Relaxed structures from a DFT study of these cases:
- a Zn vacancy near the interface of amorphous Al2O3 on amorphous InGaZn4O7
- a Zn vacancy with added H near the interface of amorphous Al2O3 on amorphous InGaZn4O7

They can include metastable forms and reference structures, such as a clean host or a free molecule. Learned potentials proposed many of the starting structures, and made any amorphous part.

A periodic cell (Al52Ga11In11O155Zn43, charge -2), relaxed in r2SCAN:
272
Lattice="11 0 0 0 11 0 0 0 25.5228" pbc="T T T"
Zn 3.518 4.389 0.056
Zn 0.523 1.294 0.239
O 5.488 3.902 0.163
O 8.536 7.717 0.159
Al 10.625 4.553 0.348
Zn 2.169 6.982 0.426
Zn 5.028 8.608 0.354
Ga 6.597 0.447 0.493
Zn 10.469 7.894 0.525
O 6.967 9.684 0.557
In 7.469 5.749 0.664
O 3.156 8.835 0.774
Zn 8.598 2.172 1.444
O 2.923 5.577 1.435
O 5.913 7.172 1.356
O 3.926 1.84 1.646
O 10.403 1.486 1.851
O 7.745 3.839 2.023
O 6.814 1.289 2.099
O 10.803 4.416 2.137
O 0.833 7.579 2.128
In 7.704 8.381 2.102
In 5.674 3.14 2.27
Zn 4.413 6.482 2.368
O 8.428 6.453 2.505
Zn 1.292 5.67 2.606
Zn 2.373 8.886 2.666
O 1.696 10.679 2.791
O 9.524 9.336 2.878
Zn 10.781 10.836 2.886
Ga 3.045 0.923 3.02
Zn 0.34 2.699 3.167
O 4.878 4.857 3.285
In 8.959 4.694 3.541
O 3.758 7.849 3.623
O 6.907 9.493 3.624
Zn 10.53 7.77 3.676
Zn 6.266 0.512 3.807
O 2.164 2.398 3.771
O 4.369 10.921 3.78
O 5.378 2.488 4.351
O 1.97 5.385 4.416
Zn 5.258 8.83 4.477
Ga 8.631 9.976 4.543
O 10.222 3.245 4.727
In 3.457 3.784 4.67
O 10.334 0.079 4.844
Zn 5.757 5.745 4.786
O 10.01 6.129 4.807
O 0.917 8.323 4.962
Zn 2.567 7.229 5.103
O 7.706 0.452 5.161
O 7.563 4.884 5.16
O 6.474 7.332 5.542
O 9.036 8.475 5.517
Zn 0.947 10.213 5.577
Zn 4.37 0.489 5.658
In 0.412 4.747 5.716
Ga 8.243 6.708 5.689
Zn 9.53 1.601 5.91
O 4.666 4.696 6.07
O 2.521 0.155 6.235
In 6.412 3.236 6.169
O 5.055 9.696 6.174
O 1.914 3.514 6.629
O 3.279 7.604 6.811
In 10.644 7.891 6.782
Zn 7.035 0.331 7.05
O 5.333 1.527 6.955
Zn 1.678 1.576 7.137
O 8.044 2.176 7.088
Zn 6.101 8.491 7.292
Zn 3.348 9.495 7.26
O 0.69 6.087 7.36
O 8.932 6.655 7.438
O 0.727 9.451 7.472
O 10.811 1.452 7.616
Zn 4.803 5.407 7.864
O 6.359 4.191 8.133
Zn 2.355 6.865 8.253
O 7.031 9.905 8.292
Ga 2.166 3.877 8.455
Zn 7.476 5.815 8.46
O 5.793 6.97 8.474
Zn 4.439 1.214 8.617
Zn 0.077 10.758 8.673
Zn 10.388 5.646 8.823
O 2.762 2.181 8.903
Zn 7.259 2.639 8.92
Zn 10.057 2.722 8.882
O 4.059 10.315 8.902
O 8.912 4.41 9.138
O 3.268 5.179 9.095
O 0.594 3.984 9.42
O 5.884 1.474 9.948
O 2.531 7.718 9.919
O 9.791 9.99 9.929
Zn 5.944 10.157 9.909
O 8.713 1.883 9.971
O 10.662 7.135 10.03
O 1.379 0.075 10.181
Zn 5.686 7.209 10.385
O 7.664 6.577 10.473
In 3.03 9.637 10.61
In 8.959 8.2 10.727
Ga 8.683 0.287 10.762
Ga 8.33 4.759 10.871
In 2.335 1.79 10.982
Ga 1.168 7.3 11.055
Zn 3.548 5.17 11.156
O 4.946 8.837 11.19
O 7.433 10.023 11.249
O 6.717 4.022 11.347
Ga 5.623 2.528 11.405
Zn 0.533 4.381 11.392
Zn 0.138 10.379 11.512
O 3.889 3.258 11.6
O 3.577 0.314 11.801
O 9.821 5.034 11.802
O 4.984 6.179 11.953
O 1.222 8.874 12.007
O 0.801 2.627 12.143
O 1.783 5.814 12.053
O 9.783 0.46 12.261
O 9.322 8.589 12.752
Zn 6.479 5.344 12.857
Zn 4.757 7.892 12.944
O 5.714 1.615 13.118
Ga 10.134 2.1 13.112
O 8.451 2.733 13.069
Zn 7.749 9.628 13.143
Al 4.175 0.591 13.402
Zn 0.007 8.622 13.615
Zn 9.702 5.454 13.67
O 7.947 6.141 13.78
Zn 4.27 3.349 13.89
O 3.031 7.594 13.869
Al 2.031 6.126 14.018
Zn 1.545 2.75 14.135
O 3.196 1.738 14.202
Ga 7.114 2.461 14.192
O 2.725 4.488 14.248
O 6.304 8.334 14.151
O 10.663 3.928 14.344
O 0.279 6.767 14.258
O 4.214 10.048 14.328
O 6.094 4.07 14.352
O 0.121 1.381 14.466
O 7.167 10.645 14.665
O 1.205 9.716 14.757
Al 2.823 9.001 14.904
Al 7.535 7.309 15.005
Al 5.73 9.765 15.286
Al 0.328 0.066 15.52
O 7.712 1.881 15.868
O 8.949 7.897 15.899
Al 8.084 0.19 16.034
O 4.336 5.722 16.032
O 1.857 6.055 16.04
O 9.691 10.479 15.981
Al 10.752 3.847 16.071
Al 2.981 4.424 16.146
Al 5.857 4.783 16.061
Al 0.221 6.742 16.069
O 4.55 3.265 16.185
O 1.487 3.288 16.267
O 6.808 6.388 16.311
O 5.286 0.183 16.581
O 10.09 5.49 16.609
O 3.138 8.517 16.559
O 6.224 8.894 16.739
O 0.931 0.532 17.029
O 7.36 4.18 16.971
O 0.32 8.248 17.045
Al 9.715 9.009 16.973
Al 4.818 1.809 17.123
O 9.846 2.921 17.205
Al 3.438 6.489 17.403
Al 1.597 2.014 17.514
Al 7.949 2.596 17.539
Al 8.474 5.451 17.493
Al 6.36 7.471 17.83
Al 1.906 8.716 17.808
O 7.691 10.932 17.763
O 3.26 1.555 17.961
O 3.043 4.731 17.951
Al 6.013 10.243 18
O 6.15 2.345 18.235
O 4.951 6.586 18.463
O 7.722 6.621 18.621
O 2.368 7.242 18.613
O 9.488 9.432 18.687
O 1.065 2.932 18.928
O 2.173 10.062 18.875
O 8.795 1.883 19.044
Al 10.178 3.098 19.065
O 9.101 4.569 19.055
O 5.958 8.831 19.123
Al 8.902 0.124 19.237
O 5.041 0.143 19.349
Al 3.283 0.374 19.284
Al 2.471 4.18 19.496
Al 5.692 3.088 19.741
O 3.893 3.081 20.121
O 6.401 4.682 20.064
O 1.087 5.3 20.058
Al 8.149 5.612 20.143
Al 5.142 5.923 20.083
Al 9.981 8.482 20.071
O 0.702 8.413 20.191
O 10.643 0.255 20.286
Al 1.98 6.97 20.328
O 9.351 6.953 20.471
Al 1.143 10.149 20.456
O 3.52 5.563 20.636
Al 4.995 8.627 20.583
O 7.726 10.818 20.564
O 2.411 0.419 20.837
Al 6.071 0.333 20.879
O 10.473 3.05 20.922
O 3.271 8.314 20.987
O 5.86 2.058 21.17
O 5.808 7.141 21.201
Al 0.515 4.378 21.421
O 9.468 9.165 21.637
Al 10.693 1.454 21.662
O 5.255 9.973 21.663
Al 4.205 2.607 21.862
O 2.129 3.763 22.036
O 8.327 5.53 22.013
O 1.784 6.624 22.142
Al 8.998 7.28 22.186
Al 8.379 10.475 22.228
O 0.901 10.062 22.405
O 9.192 1.129 22.525
Al 3.228 5.319 22.51
Al 2.29 0.314 22.638
O 3.913 1.133 22.805
O 4.66 4.067 22.809
Al 2.932 8.042 22.76
O 1.009 1.633 22.922
O 6.799 0.301 22.986
O 10.735 4.795 22.973
O 7.599 7.914 23.002
Al 5.934 7.198 23.081
O 4.167 6.799 23.166
Al 8.897 4.572 23.343
O 10.399 7.475 23.277
O 7.499 3.358 23.389
Al 10.579 9.284 23.413
Al 5.026 10.523 23.386
O 3.227 9.8 23.477
Al 7.851 1.643 23.551
Al 0.778 6.344 23.683
Al 1.585 3.262 23.777
O 8.929 9.93 23.895
Al 5.988 4.199 23.988
O 2.216 5.078 24.088
O 5.713 8.84 24.074
O 6.506 5.853 24.177
O 1.894 7.837 24.238
Al 7.676 8.852 24.557
O 2.992 2.752 24.736
Al 2.076 9.545 25.007
O 5.006 0.374 25.066
O 0.356 3.133 25.125
O 9.022 4.713 25.116
O 0.255 9.504 25.12
O 2.133 0.329 25.34
O 7.971 1.431 25.267
Al 3.584 1.341 25.511
O 0.286 6.129 25.45

A periodic cell (Al52Ga11In11O155Zn43, charge +4), relaxed in r2SCAN:
272
Lattice="11 0 0 0 11 0 0 0 25.5228" pbc="T T T"
O 2.203 0.311 0.068
Al 3.64 1.346 0.053
Zn 3.609 4.336 0.085
Zn 2.44 6.826 0.147
Zn 0.575 1.336 0.179
O 5.545 3.875 0.169
O 8.595 7.776 0.21
Al 10.7 4.597 0.351
Zn 10.573 7.905 0.442
Zn 5.12 8.661 0.389
Ga 6.673 0.515 0.495
O 7.018 9.74 0.608
In 7.579 5.845 0.652
O 3.228 8.779 0.766
Zn 8.644 2.326 1.396
O 3.027 5.603 1.445
O 6.039 7.219 1.47
O 3.992 1.878 1.712
O 10.443 1.562 1.828
O 6.916 1.356 2.119
O 7.776 4.006 2.051
O 10.857 4.495 2.15
O 0.823 7.638 2.129
In 7.758 8.478 2.141
In 5.743 3.183 2.253
Zn 4.492 6.508 2.387
Zn 1.354 5.765 2.515
O 8.707 6.642 2.639
Zn 2.369 8.842 2.563
Zn 10.702 10.894 2.743
Ga 3.073 0.949 3.023
O 9.538 9.377 3.027
O 1.69 10.66 3.014
Zn 0.339 2.794 3.143
O 4.88 4.842 3.331
Zn 10.455 7.647 3.522
In 8.94 4.821 3.63
O 3.815 7.899 3.633
O 6.968 9.606 3.734
Zn 6.346 0.588 3.823
O 2.162 2.403 3.807
O 4.41 10.976 3.848
O 5.586 2.429 4.36
O 1.928 5.504 4.427
Zn 5.26 8.939 4.459
In 3.365 3.883 4.633
O 10.187 3.366 4.703
Ga 8.701 9.998 4.662
O 10.327 0.167 4.808
Zn 5.754 5.75 4.822
O 0.978 8.413 4.87
Zn 1.157 10.368 4.989
O 9.927 6.36 5.1
Zn 2.645 7.305 5.091
O 7.569 5.013 5.288
O 7.72 0.432 5.425
O 6.353 7.365 5.64
Zn 4.324 0.531 5.707
In 0.361 4.84 5.713
Zn 9.453 1.546 5.909
O 4.67 4.604 6.046
Ga 8.149 6.864 5.953
O 8.914 8.683 5.959
In 6.48 3.219 6.095
O 2.458 0.182 6.181
O 5.048 9.727 6.239
O 1.809 3.543 6.574
In 10.818 8.033 6.574
Zn 1.504 1.629 6.912
O 3.349 7.671 6.877
Zn 6.651 10.703 6.91
O 5.457 1.401 7.087
O 8.239 2.484 7.113
Zn 5.391 8.08 7.312
O 0.52 6.185 7.405
Zn 2.884 9.567 7.38
O 10.709 1.426 7.546
O 0.927 9.282 7.749
O 8.572 6.823 7.836
Zn 4.634 5.039 7.926
O 6.211 3.942 8.144
Zn 2.261 6.796 8.205
Ga 1.973 3.783 8.441
O 6.672 9.445 8.419
Zn 9.707 2.812 8.544
Zn 4.219 1.149 8.589
Zn 0.111 10.8 8.583
Zn 6.907 2.218 8.686
Zn 7.231 5.498 8.685
O 5.635 6.661 8.71
O 2.53 2.057 8.842
Zn 10.171 5.631 8.771
O 3.05 5.128 8.934
O 3.856 10.258 8.953
In 8.344 8.541 9.2
O 0.34 3.943 9.283
O 8.716 4.502 9.329
O 9.514 10.214 9.531
O 5.68 1.304 9.961
O 8.441 2.036 9.958
O 10.616 7.107 10.029
O 2.578 7.57 9.969
Zn 5.676 10.137 10.093
Zn 4.626 7.04 10.316
O 1.154 10.936 10.274
Ga 8.568 0.361 10.693
O 9.363 7.397 10.705
In 2.841 9.608 10.711
In 2.16 1.682 10.955
Ga 8.347 3.604 11.079
Ga 1.188 7.207 11.122
Zn 0.444 4.324 11.224
O 4.75 8.776 11.243
O 7.302 10.158 11.204
O 6.552 3.916 11.333
Ga 5.418 2.441 11.389
O 3.706 3.103 11.434
Zn 10.829 10.145 11.508
O 9.662 4.678 11.744
O 3.441 0.277 11.857
O 9.913 0.746 11.87
O 1.163 8.818 11.966
Zn 3.45 4.864 12.067
O 1.613 5.72 12.113
O 4.9 6.114 12.052
O 0.859 2.712 12.192
O 9.583 9.258 12.742
O 8.38 2.562 12.847
Zn 6.529 5.307 12.784
Zn 4.803 7.866 13.03
Zn 7.719 9.624 13.033
O 5.616 1.601 13.127
Ga 10.191 2.185 13.111
Al 4.113 0.509 13.439
Zn 9.683 5.416 13.53
O 7.98 6.214 13.65
Zn 0.048 8.669 13.74
O 2.969 7.549 13.835
Al 1.912 6.112 14.036
Ga 7.106 2.387 14.138
Zn 1.611 2.651 14.132
O 2.808 4.477 14.104
O 0.137 6.774 14.143
O 6.424 8.389 14.092
Zn 4.378 3.165 14.232
O 0.145 1.265 14.349
O 10.493 3.82 14.3
O 4.264 9.957 14.343
O 3.21 1.63 14.364
O 6.178 4.054 14.358
O 7.208 10.735 14.588
O 1.301 9.695 14.836
Al 7.601 7.308 14.978
Al 2.886 8.912 14.954
Al 5.825 9.816 15.279
Al 0.353 0.04 15.521
O 7.827 1.931 15.781
O 9.116 7.798 15.828
O 1.663 5.951 15.855
O 9.719 10.423 15.94
Al 8.15 0.219 15.984
Al 10.746 3.834 16.039
O 4.307 5.737 16.006
Al 0.035 6.777 15.985
Al 2.902 4.525 16.115
Al 5.894 4.813 16.078
O 1.498 3.282 16.169
O 4.583 3.3 16.223
O 6.733 6.441 16.214
O 5.341 0.19 16.559
O 10.075 5.43 16.566
O 3.19 8.361 16.591
O 6.451 8.951 16.701
O 0.86 0.621 17.033
O 7.396 4.207 16.997
O 0.338 8.214 17.037
Al 9.733 8.988 16.983
Al 4.852 1.804 17.144
O 9.873 2.925 17.218
Al 1.634 2.062 17.498
Al 7.975 2.567 17.53
Al 3.586 6.562 17.455
Al 8.6 5.354 17.585
O 7.757 0.064 17.728
Al 6.452 7.498 17.806
Al 1.907 8.646 17.832
O 3.279 1.556 17.924
O 3.017 4.808 17.896
Al 6.111 10.286 17.996
O 6.189 2.37 18.215
O 5.077 6.546 18.451
O 7.826 6.631 18.538
O 2.448 7.219 18.644
O 9.477 9.452 18.67
O 2.189 10.079 18.78
O 1.121 2.999 18.888
O 8.827 1.935 19.076
Al 10.238 3.103 19.101
O 9.2 4.592 19.122
O 5.967 8.841 19.068
Al 8.957 0.172 19.248
Al 3.329 0.359 19.237
O 5.096 0.172 19.319
Al 2.522 4.225 19.484
Al 5.768 3.133 19.734
O 3.957 3.155 20.084
O 6.488 4.724 20.072
O 1.149 5.317 20.078
Al 5.218 5.954 20.117
O 0.731 8.428 20.119
Al 9.999 8.524 20.067
Al 8.199 5.633 20.178
O 10.68 0.273 20.259
Al 2.022 6.985 20.346
Al 1.176 10.163 20.412
O 9.327 7.015 20.471
O 3.583 5.611 20.643
Al 5.043 8.672 20.578
O 7.759 10.837 20.552
O 2.454 0.427 20.775
Al 6.11 0.379 20.878
O 10.576 3.043 20.935
O 3.304 8.373 20.969
O 5.908 2.104 21.155
O 5.862 7.194 21.212
Al 0.59 4.382 21.436
O 9.523 9.207 21.65
Al 10.756 1.446 21.675
O 5.296 10.013 21.663
Al 4.258 2.666 21.847
O 8.387 5.567 22.043
O 2.208 3.79 22.076
O 1.834 6.656 22.148
Al 9.026 7.319 22.201
Al 8.41 10.51 22.228
O 0.968 10.069 22.348
O 9.243 1.151 22.52
Al 3.302 5.368 22.523
Al 2.366 0.33 22.57
Al 2.961 8.123 22.737
O 3.967 1.173 22.765
O 4.726 4.119 22.815
O 1.081 1.62 22.948
O 6.844 0.349 22.99
O 10.807 4.828 22.978
O 7.644 7.948 23.039
Al 5.977 7.259 23.108
O 4.202 6.885 23.174
O 10.43 7.514 23.289
O 7.567 3.405 23.404
Al 8.974 4.593 23.351
Al 10.624 9.333 23.373
Al 5.083 10.59 23.393
Al 7.91 1.686 23.545
O 3.262 9.877 23.505
Al 0.792 6.375 23.647
Al 1.656 3.265 23.786
O 8.976 9.973 23.903
Al 6.054 4.236 23.999
O 2.325 5.133 24.127
O 5.772 8.901 24.109
O 6.514 5.908 24.238
O 1.917 7.904 24.21
Al 7.729 8.905 24.575
O 3.026 2.728 24.77
Al 2.138 9.579 25.035
O 5.069 0.423 25.092
O 0.41 3.172 25.118
O 9.093 4.763 25.134
O 0.311 9.564 25.093
O 8.041 1.491 25.271
O 0.39 6.156 25.441

A periodic cell (Al52Ga11In11O155Zn43), relaxed in r2SCAN:
272
Lattice="11 0 0 0 11 0 0 0 25.5228" pbc="T T T"
O 2.18 0.312 0.026
Al 3.622 1.342 0.077
Zn 3.58 4.39 0.059
Zn 0.559 1.328 0.195
O 5.526 3.881 0.18
O 8.579 7.756 0.172
Zn 2.275 6.937 0.349
Al 10.68 4.583 0.357
Zn 5.088 8.624 0.368
Ga 6.648 0.485 0.514
Zn 10.529 7.91 0.48
O 7.008 9.717 0.58
In 7.554 5.804 0.671
O 3.206 8.821 0.796
Zn 8.642 2.252 1.447
O 5.989 7.198 1.421
O 2.998 5.594 1.456
O 3.984 1.822 1.742
O 10.45 1.518 1.842
O 6.888 1.317 2.138
O 7.783 3.917 2.076
O 10.861 4.458 2.148
O 0.864 7.594 2.142
In 7.76 8.431 2.113
In 5.731 3.158 2.282
Zn 4.476 6.494 2.4
O 8.589 6.534 2.533
Zn 1.355 5.699 2.593
Zn 2.396 8.848 2.641
Zn 10.772 10.853 2.796
O 9.573 9.327 2.937
Ga 3.08 0.903 3.096
O 1.712 10.622 3.084
Zn 0.348 2.749 3.165
O 4.893 4.841 3.33
In 8.96 4.792 3.631
Zn 10.534 7.698 3.635
O 3.821 7.875 3.667
O 6.975 9.562 3.655
O 2.174 2.389 3.813
Zn 6.342 0.58 3.875
O 4.431 10.942 3.892
O 5.522 2.462 4.398
O 1.989 5.444 4.45
Zn 5.31 8.907 4.47
Ga 8.683 9.988 4.585
O 10.217 3.316 4.71
In 3.434 3.812 4.658
O 10.322 0.128 4.786
Zn 5.755 5.731 4.838
O 9.978 6.236 4.984
O 0.949 8.32 4.964
Zn 2.634 7.277 5.133
O 7.576 4.995 5.279
Zn 1.044 10.269 5.258
O 7.713 0.386 5.392
O 6.36 7.351 5.617
In 0.403 4.797 5.732
O 8.976 8.567 5.699
Zn 4.372 0.476 5.77
Zn 9.469 1.554 5.886
Ga 8.151 6.83 5.932
In 6.495 3.22 6.148
O 4.671 4.607 6.087
O 2.502 0.194 6.207
O 5.188 9.731 6.244
O 1.867 3.524 6.623
In 10.717 7.913 6.731
O 3.344 7.731 6.889
Zn 1.539 1.602 6.997
Zn 6.776 10.703 6.989
O 5.492 1.41 7.103
O 8.23 2.457 7.109
Zn 5.422 8.155 7.312
O 0.654 6.114 7.401
O 0.78 9.51 7.476
Zn 2.795 9.57 7.475
O 10.726 1.452 7.575
O 8.854 6.911 7.705
Zn 4.642 5.042 7.956
O 6.258 4.007 8.205
Zn 2.365 6.767 8.246
Zn 9.712 2.854 8.502
Ga 1.973 3.791 8.483
O 5.576 6.679 8.514
O 6.849 9.449 8.495
Zn 4.251 1.15 8.598
Zn 6.969 2.262 8.724
Zn 0.029 10.83 8.66
O 2.57 2.076 8.884
Zn 10.222 5.697 8.933
O 3.885 10.26 8.94
Zn 7.201 5.552 8.961
O 3.105 5.074 9.121
O 0.37 3.958 9.338
O 8.756 4.468 9.253
In 8.542 8.33 9.48
O 9.52 10.158 9.714
O 2.409 7.708 9.872
O 5.692 1.363 9.951
O 8.517 2.04 9.987
O 10.482 7.289 9.966
Zn 5.776 10.18 10.075
O 1.184 10.948 10.274
O 7.431 6.875 10.399
Zn 5.495 7.26 10.392
In 2.892 9.579 10.727
Ga 8.579 0.403 10.809
In 2.186 1.694 10.991
Ga 0.994 7.309 10.977
Ga 8.422 3.654 11.051
Zn 3.449 5.122 11.243
O 6.608 3.941 11.276
Zn 0.503 4.377 11.295
O 4.819 8.841 11.262
Ga 5.442 2.496 11.378
O 7.221 10.372 11.371
O 3.733 3.197 11.49
Zn 10.833 10.113 11.502
O 9.708 4.736 11.733
O 3.481 0.296 11.845
O 9.924 0.692 12.005
O 1.665 5.831 11.992
O 4.927 6.137 11.956
O 1.196 8.835 12
O 0.86 2.716 12.2
O 9.542 9.039 12.631
Zn 6.595 5.4 12.664
O 8.397 2.606 12.842
Zn 4.765 7.824 13.008
Zn 7.742 9.561 13.044
O 5.642 1.65 13.111
Ga 10.199 2.192 13.133
Al 4.149 0.559 13.428
Zn 9.699 5.441 13.526
O 8 6.231 13.667
Zn 0.04 8.635 13.7
O 2.995 7.576 13.846
Zn 4.323 3.324 14.021
Al 1.976 6.115 13.979
Ga 7.099 2.478 14.113
Zn 1.619 2.694 14.141
O 6.368 8.346 14.107
O 2.734 4.483 14.177
O 0.191 6.74 14.166
O 3.238 1.694 14.316
O 10.466 3.833 14.315
O 6.174 4.128 14.289
O 4.246 10.002 14.335
O 0.161 1.32 14.402
O 7.213 10.659 14.609
O 1.266 9.693 14.814
Al 2.87 8.951 14.936
Al 7.589 7.311 14.979
Al 5.798 9.79 15.26
Al 0.362 0.058 15.525
O 7.781 1.925 15.759
O 9.072 7.857 15.828
O 1.761 6.035 15.911
Al 8.131 0.221 15.969
Al 10.717 3.831 16.041
Al 5.885 4.817 16.023
O 4.334 5.758 15.991
Al 0.124 6.758 16.004
O 9.72 10.464 15.953
O 4.59 3.307 16.136
Al 2.933 4.511 16.096
O 1.468 3.308 16.2
O 6.821 6.413 16.261
O 5.321 0.197 16.547
O 10.076 5.458 16.571
O 3.184 8.428 16.582
O 6.344 8.926 16.71
O 0.916 0.578 17.031
O 7.375 4.187 16.964
O 0.336 8.227 17.042
Al 9.74 9.009 16.963
Al 4.832 1.831 17.075
O 9.846 2.904 17.202
Al 3.531 6.538 17.415
Al 1.613 2.053 17.48
Al 7.956 2.575 17.508
Al 8.518 5.411 17.516
O 7.732 0.03 17.716
Al 6.421 7.493 17.813
Al 1.917 8.675 17.819
O 3.278 1.581 17.914
O 3.04 4.777 17.892
Al 6.066 10.28 17.974
O 6.158 2.359 18.194
O 5.026 6.582 18.45
O 7.78 6.634 18.584
O 2.421 7.226 18.628
O 9.479 9.45 18.667
O 2.202 10.066 18.826
O 1.091 2.977 18.887
O 8.795 1.925 19.067
Al 10.2 3.104 19.069
O 9.158 4.594 19.069
O 5.981 8.855 19.09
Al 8.931 0.164 19.229
Al 3.307 0.385 19.229
O 5.067 0.16 19.318
Al 2.497 4.209 19.447
Al 5.729 3.117 19.709
O 3.925 3.133 20.085
O 6.451 4.706 20.056
O 1.14 5.307 20.075
Al 8.19 5.633 20.147
Al 5.195 5.95 20.092
O 0.726 8.427 20.148
Al 9.998 8.514 20.061
O 10.668 0.268 20.264
Al 2.025 6.979 20.338
Al 1.174 10.162 20.416
O 9.358 6.992 20.471
O 3.57 5.601 20.642
Al 5.035 8.665 20.577
O 7.747 10.841 20.553
O 2.438 0.445 20.785
Al 6.088 0.367 20.848
O 10.542 3.045 20.923
O 3.304 8.356 20.988
O 5.882 2.088 21.14
O 5.853 7.18 21.2
Al 0.578 4.37 21.428
O 9.503 9.195 21.64
Al 10.739 1.449 21.665
O 5.292 10.011 21.663
Al 4.229 2.651 21.837
O 8.37 5.551 22.025
O 2.195 3.763 22.064
O 1.831 6.647 22.151
Al 9.03 7.303 22.191
Al 8.401 10.504 22.223
O 0.947 10.075 22.363
O 9.233 1.147 22.527
Al 3.285 5.348 22.517
Al 2.346 0.327 22.581
O 3.949 1.167 22.775
O 4.708 4.091 22.821
Al 2.97 8.083 22.759
O 1.061 1.623 22.946
O 6.837 0.336 23.008
O 10.79 4.818 22.971
O 7.636 7.93 23.021
Al 5.973 7.226 23.092
O 4.207 6.84 23.172
Al 8.954 4.588 23.345
O 10.436 7.503 23.279
O 7.552 3.383 23.408
Al 10.615 9.318 23.385
Al 5.07 10.583 23.39
O 3.252 9.859 23.502
Al 7.902 1.665 23.567
Al 0.811 6.365 23.668
Al 1.648 3.266 23.793
O 8.965 9.959 23.893
Al 6.037 4.215 24.004
O 2.284 5.097 24.108
O 5.753 8.878 24.09
O 6.525 5.88 24.218
O 1.936 7.872 24.238
Al 7.713 8.889 24.559
O 3.013 2.732 24.8
Al 2.121 9.569 25.031
O 5.049 0.418 25.093
O 0.389 3.161 25.117
O 9.075 4.743 25.128
O 0.296 9.544 25.103
O 8.022 1.47 25.292
O 0.348 6.153 25.447
